Relaxed structures: P63/mmc ScTe(10-13) on Cmc21 MoP2(010)

2 cells of ScTe(10-13) on 9 of MoP2(010), with [1-210] along [201]; the film is strained by +1.3% and −2.5% in the plane and +0.9% along its normal. The learned potential PET-MAD placed the film on the substrate, for up to three pairs of terminations. DFT then relaxed up to 6 Å on each side of the interface, with the rest of the substrate held and the rest of the film rigid, and the same atoms of each slab alone.

The strained slab of P63/mmc ScTe(10-13) alone (40 Sc and 40 Te atoms), relaxed in r2SCAN+rVV10:
80
Lattice="-6.3114 4.9901 0 -9.467 -14.9702 0 0 0 26.88" pbc="T T F"
Te -3.036 -0.586 6.815
Te -6.199 1.916 6.814
Te -9.911 -12.27 6.884
Te -13.046 -9.793 6.882
Te -5.649 -3.852 7.255
Te -8.805 -1.361 7.259
Sc -0.154 -0.189 7.287
Sc -3.324 2.289 7.288
Sc -2.75 -3.446 7.448
Sc -5.903 -0.94 7.45
Sc -8.285 -10.066 7.964
Sc -11.229 -7.743 7.961
Te -6.405 -7.976 8.355
Te -9.562 -5.482 8.354
Sc -4.655 -5.812 9.236
Sc -7.802 -3.329 9.233
Sc -9.928 -12.39 9.829
Sc -13.137 -9.854 9.829
Te -13.291 -6.888 9.775
Sc -3.076 -0.614 9.847
Sc -6.208 1.861 9.846
Te -10.184 -9.442 9.898
Te -0.211 -0.277 10.047
Te -3.339 2.251 10.047
Te -2.82 -3.536 10.223
Te -5.981 -1.049 10.224
Sc -8.313 -7.142 10.451
Sc -11.462 -4.638 10.452
Te -6.544 -4.963 11.309
Te -9.695 -2.462 11.305
Sc -4.805 -2.79 12.231
Sc -7.961 -0.295 12.231
Te -7.142 -8.901 12.592
Te -10.297 -6.406 12.592
Sc -10.08 -9.339 12.741
Sc -13.236 -6.844 12.741
Te -9.799 -12.215 12.795
Te -12.955 -9.72 12.795
Sc -3.21 2.373 12.849
Sc -6.365 4.868 12.849
Te -2.99 -0.555 12.998
Te -6.146 1.94 12.998
Sc -5.33 -6.667 13.358
Sc -8.486 -4.172 13.358
Te -3.58 -4.487 14.215
Te -6.736 -1.992 14.215
Sc -1.812 -2.307 14.962
Sc -4.968 0.188 14.962
Te -7.3 -5.905 15.37
Te -10.456 -3.41 15.37
Te -9.917 -9.171 15.531
Te -13.073 -6.676 15.531
Sc -9.651 -12.06 15.715
Sc -12.807 -9.565 15.715
Sc -7.035 -8.794 15.907
Sc -10.191 -6.299 15.907
Te -3.133 2.448 15.916
Te -6.289 4.943 15.916
Sc -5.511 -3.677 16.291
Sc -8.666 -1.182 16.291
Te -3.705 -1.453 16.886
Te -6.86 1.042 16.886
Sc -2.002 0.655 18.127
Sc -5.158 3.15 18.127
Sc -7.335 -5.947 18.153
Sc -10.491 -3.452 18.153
Sc -9.779 -9.011 18.28
Sc -12.934 -6.516 18.28
Te -4.386 -5.489 18.403
Te -7.542 -2.994 18.403
Sc -2.588 -3.281 18.621
Sc -5.744 -0.786 18.621
Te -9.505 -11.893 18.713
Te -12.66 -9.398 18.713
Te -6.961 -8.706 18.921
Te -10.117 -6.211 18.921
Sc -11.997 -11.801 20.081
Sc -15.153 -9.306 20.081
Te -1.097 -1.435 20.087
Te -4.253 1.06 20.087
